Relaxed structures from a DFT study of the reaction O-H* + Zr(NEtMe)4 → O-Zr(NEtMe)3* + HNEtMe (first ligand exchange) on hydroxylated monoclinic ZrO2(001), with 7.5 bridging OH per nm²

They can include metastable forms and reference structures, such as a clean host or a free molecule. Learned potentials proposed many of the starting structures, and made any amorphous part.

A slab (C9H39N3O72Zr33), relaxed in r2SCAN+rVV10 with the first 36 atoms held:
156
Lattice="10.2553 0 0 0 10.4642 0 0 0 30" pbc="T T F"
H 3.344 1.965 6.001
H 8.471 1.965 6.001
H 3.344 7.197 6
H 8.47 7.197 6.002
O 3.894 1.322 6.456
O 9.021 1.323 6.457
O 3.893 6.554 6.456
O 9.021 6.554 6.457
H 0.603 0.282 6.557
H 5.73 0.278 6.562
H 0.602 5.511 6.561
H 5.73 5.51 6.561
O 4.349 3.903 6.783
O 9.478 3.904 6.783
O 4.349 9.136 6.783
O 9.477 9.136 6.783
O 1.222 0.825 7.076
O 6.349 0.824 7.077
O 1.222 6.057 7.077
O 6.349 6.056 7.077
Zr 3.026 5.014 7.702
Zr 8.153 5.014 7.702
Zr 3.026 10.246 7.702
Zr 8.154 10.246 7.702
Zr 5.121 2.435 7.93
Zr 10.249 2.435 7.93
Zr 5.122 7.667 7.93
Zr 10.249 7.667 7.93
O 1.74 3.493 8.247
O 6.868 3.492 8.246
O 1.74 8.725 8.247
O 6.868 8.724 8.246
O 3.649 1.244 9.036
O 8.777 1.244 9.037
O 3.649 6.476 9.036
O 8.777 6.476 9.037
O 4.072 3.925 9.34
O 9.195 3.925 9.345
O 4.069 9.157 9.333
O 9.197 9.155 9.336
O 0.862 1.637 9.839
O 5.985 1.647 9.846
O 0.859 6.868 9.842
O 5.987 6.876 9.854
Zr 2.498 2.799 10.237
Zr 7.617 2.809 10.248
Zr 2.496 8.028 10.232
Zr 7.628 8.031 10.241
Zr 4.758 0.223 10.669
Zr 9.884 0.225 10.671
Zr 4.774 5.448 10.685
Zr 9.883 5.456 10.678
O 1.313 4.286 10.988
O 6.453 4.292 11.007
O 1.305 9.507 10.99
O 6.445 9.519 10.982
O 3.188 1.335 11.617
O 8.311 1.34 11.629
O 3.192 6.569 11.628
O 8.313 6.566 11.64
O 3.661 3.875 11.922
O 8.79 3.888 11.942
O 3.654 9.113 11.905
O 8.788 9.1 11.921
O 0.397 0.927 12.552
O 5.527 0.917 12.561
O 5.523 6.14 12.598
O 0.406 6.159 12.566
Zr 2.088 4.99 12.863
Zr 7.249 5.005 12.929
Zr 2.08 10.223 12.865
Zr 7.221 10.22 12.867
Zr 4.358 2.416 13.303
Zr 9.46 2.423 13.314
Zr 9.459 7.635 13.325
Zr 4.339 7.665 13.287
O 0.889 3.538 13.662
O 6.035 3.535 13.673
O 0.871 8.773 13.702
O 6.002 8.776 13.661
O 2.783 1.281 14.193
O 7.882 1.294 14.22
O 2.753 6.532 14.221
O 7.909 6.542 14.254
O 3.218 3.974 14.504
O 3.206 9.208 14.483
O 8.335 9.214 14.492
O 8.379 4.001 14.575
O 10.212 1.708 15.26
O 5.072 1.776 15.328
O 5.021 7.036 15.321
O 10.213 6.988 15.365
Zr 1.661 2.796 15.579
Zr 6.864 2.792 15.6
Zr 1.714 8.009 15.583
Zr 6.838 7.99 15.59
Zr 3.795 0.233 15.828
Zr 8.923 0.208 15.842
Zr 3.839 5.451 15.792
Zr 9.015 5.448 16.092
O 5.643 4.468 16.338
O 0.554 4.282 16.449
O 0.537 9.699 16.372
O 5.602 9.655 16.405
H 6.274 5.122 16.726
O 2.463 1.33 16.767
O 7.601 1.306 16.784
O 2.427 6.443 16.808
O 7.433 6.499 16.778
H 1.154 10.326 16.801
H 6.233 10.231 16.876
O 8.049 9.102 17.042
O 8.007 3.844 17.134
O 3.041 3.903 17.132
O 2.95 9.08 17.055
H 3.607 8.465 17.395
H 3.553 3.196 17.537
H 8.416 3.147 17.653
H 10.114 7.973 17.695
H 8.444 8.487 17.662
H 10.042 2.373 17.879
Zr 1.45 4.973 18.309
N 9.788 6.004 18.422
H 4.66 5.577 18.557
C 0.005 7.405 18.616
H 0.661 1.188 18.835
H 1.104 7.425 18.753
C 0.148 2.159 18.889
H 7.794 6.019 19.19
H 4.08 8.051 19.219
H 8.658 4.496 19.345
N 1.029 3.215 19.351
C 8.775 5.575 19.396
H 5.765 7.521 19.397
H 2.805 1.154 19.465
H 9.528 2.031 19.547
C 4.315 5.915 19.543
N 2.893 5.68 19.626
H 3.769 2.618 19.716
H 8.585 8.26 19.741
H 10.061 9.23 19.709
C 4.744 7.368 19.754
C 9.675 8.209 19.773
C 3.026 1.957 20.172
H 4.857 5.28 20.266
H 9.063 5.815 20.424
C 1.771 2.753 20.526
H 9.96 7.807 20.745
H 4.711 7.651 20.808
H 1.233 5.821 20.904
C 2.294 6.116 20.869
H 2.321 7.207 21.007
H 3.478 1.518 21.065
H 1.109 2.134 21.15
H 2.061 3.608 21.138
H 2.771 5.657 21.749

A slab (C9H39N3O72Zr33), relaxed in r2SCAN+rVV10 with the first 36 atoms held:
156
Lattice="10.2553 0 0 0 10.4642 0 0 0 30" pbc="T T F"
H 3.344 1.965 6.001
H 8.471 1.965 6.001
H 3.344 7.197 6
H 8.47 7.197 6.002
O 3.894 1.322 6.456
O 9.021 1.323 6.457
O 3.894 6.554 6.456
O 9.021 6.554 6.456
H 0.603 0.282 6.557
H 5.73 0.278 6.562
H 0.602 5.511 6.561
H 5.73 5.51 6.561
O 4.349 3.903 6.783
O 9.478 3.904 6.783
O 4.349 9.136 6.783
O 9.477 9.136 6.783
O 1.222 0.825 7.076
O 6.349 0.824 7.078
O 1.222 6.057 7.077
O 6.349 6.056 7.077
Zr 3.026 5.014 7.702
Zr 8.153 5.014 7.702
Zr 3.026 10.246 7.702
Zr 8.154 10.246 7.702
Zr 5.121 2.435 7.93
Zr 10.249 2.435 7.93
Zr 5.122 7.667 7.93
Zr 10.249 7.667 7.93
O 1.74 3.493 8.247
O 6.868 3.492 8.246
O 1.74 8.725 8.247
O 6.868 8.724 8.246
O 3.649 1.244 9.036
O 8.777 1.244 9.037
O 3.649 6.476 9.036
O 8.777 6.476 9.036
O 4.071 3.925 9.343
O 9.193 3.925 9.347
O 4.069 9.157 9.333
O 9.197 9.155 9.334
O 0.865 1.635 9.837
O 5.986 1.644 9.845
O 0.861 6.866 9.843
O 5.988 6.872 9.853
Zr 2.497 2.798 10.238
Zr 7.616 2.808 10.249
Zr 2.496 8.029 10.233
Zr 7.627 8.033 10.24
Zr 4.756 0.225 10.668
Zr 9.884 0.226 10.67
Zr 4.774 5.449 10.687
Zr 9.884 5.456 10.677
O 1.311 4.28 10.995
O 6.448 4.285 11.015
O 1.303 9.506 10.991
O 6.44 9.518 10.984
O 3.188 1.336 11.617
O 8.31 1.34 11.628
O 3.192 6.569 11.63
O 8.316 6.567 11.634
O 3.661 3.876 11.931
O 8.788 3.889 11.949
O 3.653 9.114 11.905
O 8.786 9.104 11.914
O 0.398 0.934 12.549
O 5.528 0.926 12.56
O 5.527 6.146 12.595
O 0.409 6.162 12.563
Zr 2.085 4.986 12.869
Zr 7.25 5.006 12.934
Zr 2.082 10.229 12.863
Zr 7.218 10.223 12.865
Zr 4.364 2.421 13.313
Zr 9.457 2.422 13.317
Zr 9.459 7.639 13.313
Zr 4.333 7.662 13.287
O 0.883 3.542 13.678
O 6.032 3.55 13.699
O 0.867 8.783 13.702
O 5.992 8.781 13.666
O 2.79 1.284 14.193
O 7.881 1.299 14.218
O 2.748 6.529 14.227
O 7.912 6.552 14.237
O 3.215 3.976 14.517
O 3.203 9.209 14.477
O 8.329 9.214 14.475
O 8.379 4.006 14.59
O 10.218 1.686 15.258
O 5.082 1.772 15.333
O 5.012 7.026 15.321
O 10.209 6.992 15.356
Zr 1.659 2.777 15.584
Zr 6.869 2.795 15.621
Zr 1.71 8.009 15.575
Zr 6.832 7.983 15.579
Zr 3.81 0.223 15.827
Zr 8.926 0.188 15.835
Zr 3.828 5.447 15.812
Zr 9.02 5.463 16.1
O 5.616 4.446 16.393
O 0.534 9.675 16.394
O 5.632 9.655 16.411
O 0.525 4.249 16.487
H 6.257 5.121 16.738
O 7.391 6.447 16.732
O 2.476 1.31 16.762
O 7.597 1.276 16.776
O 2.394 6.433 16.812
H 1.151 10.296 16.83
H 6.258 10.253 16.862
O 8.099 9.041 17.032
O 2.971 9.066 17.041
O 2.999 3.868 17.126
O 8.036 3.835 17.164
H 3.612 8.467 17.437
H 3.582 3.216 17.528
H 8.659 8.379 17.451
H 8.562 3.146 17.581
H 0.058 2.095 17.896
H 0.859 7.88 18.139
Zr 1.441 4.956 18.309
N 9.846 6.18 18.412
C 0.113 7.489 18.829
H 9.6 8.264 18.933
C 0.254 2.028 18.974
H 7.233 6.939 18.983
H 4.489 6.958 18.994
H 1.003 1.226 19.088
H 8.799 0.722 19.208
H 8.521 4.753 19.187
H 2.86 7.613 19.174
N 0.819 3.299 19.405
H 4.909 4.654 19.468
C 8.941 5.707 19.496
N 3.001 5.581 19.578
C 3.572 6.915 19.62
C 9.225 1.606 19.688
H 8.468 2.394 19.654
H 0.589 7.43 19.824
H 3.56 3.571 19.865
C 7.8 6.652 19.867
C 3.957 4.578 20.021
H 9.534 5.516 20.407
H 8.146 7.554 20.376
H 7.126 6.135 20.555
H 9.41 1.361 20.735
C 1.039 3.303 20.847
C 3.922 7.415 21.019
H 4.279 8.447 20.973
H 1.577 4.202 21.148
H 4.194 4.658 21.09
H 1.626 2.428 21.168
H 0.095 3.286 21.404
H 4.707 6.816 21.483
H 3.04 7.381 21.663

A slab (C9H39N3O72Zr33), relaxed in r2SCAN+rVV10 with the first 36 atoms held:
156
Lattice="10.2553 0 0 0 10.4642 0 0 0 30" pbc="T T F"
H 3.344 1.965 6.001
H 8.471 1.965 6.001
H 3.344 7.197 6
H 8.47 7.197 6.002
O 3.894 1.322 6.456
O 9.021 1.323 6.457
O 3.893 6.554 6.456
O 9.021 6.554 6.457
H 0.603 0.282 6.557
H 5.73 0.278 6.562
H 0.602 5.511 6.561
H 5.73 5.51 6.561
O 4.349 3.903 6.783
O 9.478 3.904 6.783
O 4.349 9.136 6.783
O 9.477 9.136 6.783
O 1.222 0.825 7.076
O 6.349 0.824 7.077
O 1.222 6.057 7.077
O 6.349 6.056 7.077
Zr 3.026 5.014 7.702
Zr 8.153 5.014 7.702
Zr 3.026 10.246 7.702
Zr 8.154 10.246 7.702
Zr 5.121 2.435 7.93
Zr 10.249 2.435 7.93
Zr 5.122 7.667 7.93
Zr 10.249 7.667 7.93
O 1.74 3.493 8.247
O 6.868 3.492 8.246
O 1.74 8.725 8.247
O 6.868 8.724 8.246
O 3.649 1.244 9.036
O 8.777 1.244 9.037
O 3.649 6.476 9.036
O 8.777 6.476 9.037
O 4.071 3.922 9.334
O 9.197 3.925 9.326
O 4.078 9.158 9.334
O 9.187 9.157 9.355
O 5.999 1.624 9.832
O 5.996 6.86 9.828
O 0.846 1.654 9.865
O 0.857 6.885 9.851
Zr 2.501 2.795 10.239
Zr 7.626 2.799 10.233
Zr 2.5 8.037 10.235
Zr 7.613 8.037 10.252
Zr 4.771 0.223 10.678
Zr 9.882 0.221 10.688
Zr 4.753 5.457 10.667
Zr 9.889 5.453 10.665
O 1.326 4.298 10.968
O 6.419 4.258 11.003
O 1.329 9.546 10.957
O 6.438 9.506 11.031
O 3.199 1.331 11.628
O 3.183 6.565 11.622
O 8.314 6.572 11.63
O 8.304 1.341 11.655
O 3.659 3.877 11.921
O 8.786 3.871 11.877
O 3.672 9.105 11.906
O 8.775 9.118 11.972
O 5.556 6.207 12.514
O 0.379 0.888 12.594
O 5.562 0.967 12.56
O 0.373 6.115 12.574
Zr 7.231 5.015 12.845
Zr 2.082 4.981 12.861
Zr 2.093 10.216 12.857
Zr 7.232 10.24 12.927
Zr 4.344 2.418 13.323
Zr 9.457 2.428 13.3
Zr 4.358 7.649 13.296
Zr 9.47 7.632 13.34
O 0.894 3.498 13.637
O 0.925 8.702 13.578
O 5.995 8.834 13.732
O 5.944 3.661 13.753
O 2.754 1.291 14.205
O 2.783 6.517 14.198
O 7.855 6.523 14.243
O 7.892 1.306 14.31
O 8.359 3.989 14.394
O 3.187 3.971 14.505
O 3.226 9.203 14.472
O 8.371 9.224 14.625
O 5.064 1.745 15.301
O 5.115 6.912 15.275
O 10.206 7.009 15.297
O 10.163 1.818 15.352
Zr 1.719 7.967 15.524
Zr 1.709 2.781 15.596
Zr 6.837 2.902 15.571
Zr 6.816 8.026 15.63
Zr 3.803 0.204 15.826
Zr 8.994 0.271 15.942
Zr 3.792 5.429 15.854
Zr 8.877 5.405 15.878
O 0.548 9.685 16.145
O 0.517 4.477 16.326
O 5.492 9.493 16.476
O 5.491 4.36 16.567
H 1.126 10.249 16.693
O 2.458 1.282 16.757
H 1.125 5.09 16.783
O 2.47 6.532 16.774
O 7.698 6.715 16.839
O 7.383 1.326 16.894
O 7.953 3.951 16.877
H 6.187 4.843 17.045
O 2.887 3.865 17.091
O 2.845 9.096 17.058
O 7.981 9.263 17.297
H 3.398 8.4 17.426
H 5.711 9.622 17.447
H 3.51 3.236 17.467
H 8.494 8.498 17.589
H 9.405 2.723 18.059
H 0.834 2.186 18.204
H 0.042 8.267 18.267
N 9.663 0.631 18.389
C 10.073 2.034 18.585
H 1.368 10.343 18.645
Zr 7.518 0.611 18.719
H 3.88 10.285 18.765
H 4.918 1.205 19.086
H 7.4 3.626 19.122
H 6.565 7.842 19.125
H 4.806 8.004 19.065
C 0.375 10.251 19.106
C 0.026 8.778 19.232
N 5.891 9.822 19.196
C 4.695 0.173 19.416
C 5.722 8.419 19.516
H 10.086 2.3 19.65
H 9.304 8.615 19.703
H 0.77 8.285 19.86
H 0.485 0.199 20.122
C 7.411 3.343 20.18
N 7.433 1.898 20.325
H 8.289 3.83 20.624
H 5.654 8.231 20.595
H 6.516 3.77 20.659
C 4.169 0.232 20.845
H 3.286 0.872 20.887
H 3.875 9.704 21.192
H 4.918 0.631 21.528
H 7.242 0.369 21.72
C 7.456 1.447 21.703
H 9.594 1.164 21.932
H 6.642 1.929 22.271
C 8.778 1.694 22.429
H 9.031 2.755 22.451
H 8.72 1.345 23.462
